Relaxed surfaces of Ca2PdAg (P4/mmm)

Miller indices refer to the conventional cell with roughly a = 3.6 Å, c = 7.3 Å. A slab's termination, or an adsorbate's site, needn't be the most stable one. Unless it was free, the lattice is the bulk crystal's, which may come from another functional.

A (110) slab (3 Ag, 6 Ca and 3 Pd atoms), relaxed in r2SCAN:
12
Lattice="5.0721 0 0 0 7.2379 0 0 0 20.0921" pbc="T T F"
Ca 2.536 1.715 7.477
Ca 2.536 5.523 7.477
Pd 0 0 7.747
Ag 0 3.619 7.705
Pd 2.536 0 10.046
Ca 0 1.692 10.046
Ag 2.536 3.619 10.046
Ca 0 5.546 10.046
Pd 0 0 12.345
Ag 0 3.619 12.387
Ca 2.536 1.715 12.615
Ca 2.536 5.523 12.615

A (110) slab with OH added as an adsorbate (3 Ag, 6 Ca, 1 H, 1 O and 3 Pd atoms), relaxed in r2SCAN with the first 8 atoms held:
14
Lattice="5.0721 0 0 0 7.2379 0 0 0 20.0921" pbc="T T F"
Ca 2.536 1.715 6.227
Ca 2.536 5.523 6.227
Pd 0 0 6.497
Ag 0 3.619 6.455
Pd 2.536 0 8.796
Ca 0 1.692 8.796
Ag 2.536 3.619 8.796
Ca 0 5.546 8.796
Ag 0.113 3.621 11.004
Pd 0.131 0 11.084
Ca 2.628 1.808 11.557
Ca 2.629 5.433 11.556
O 2.375 3.621 12.842
H 1.927 3.621 13.692

A (110) slab with O2H added as an adsorbate (3 Ag, 6 Ca, 1 H, 2 O and 3 Pd atoms), relaxed in r2SCAN with the first 8 atoms held:
15
Lattice="5.0721 0 0 0 7.2379 0 0 0 20.0921" pbc="T T F"
Ca 2.536 1.715 6.227
Ca 2.536 5.523 6.227
Pd 0 0 6.497
Ag 0 3.619 6.455
Pd 2.536 0 8.796
Ca 0 1.692 8.796
Ag 2.536 3.619 8.796
Ca 0 5.546 8.796
Pd 4.856 7.166 10.95
Ag 4.91 3.703 11.097
Ca 2.385 5.628 11.614
Ca 2.411 1.712 11.657
O 2.532 0.041 13.085
H 0.628 0.417 13.261
O 1.429 0.863 13.623
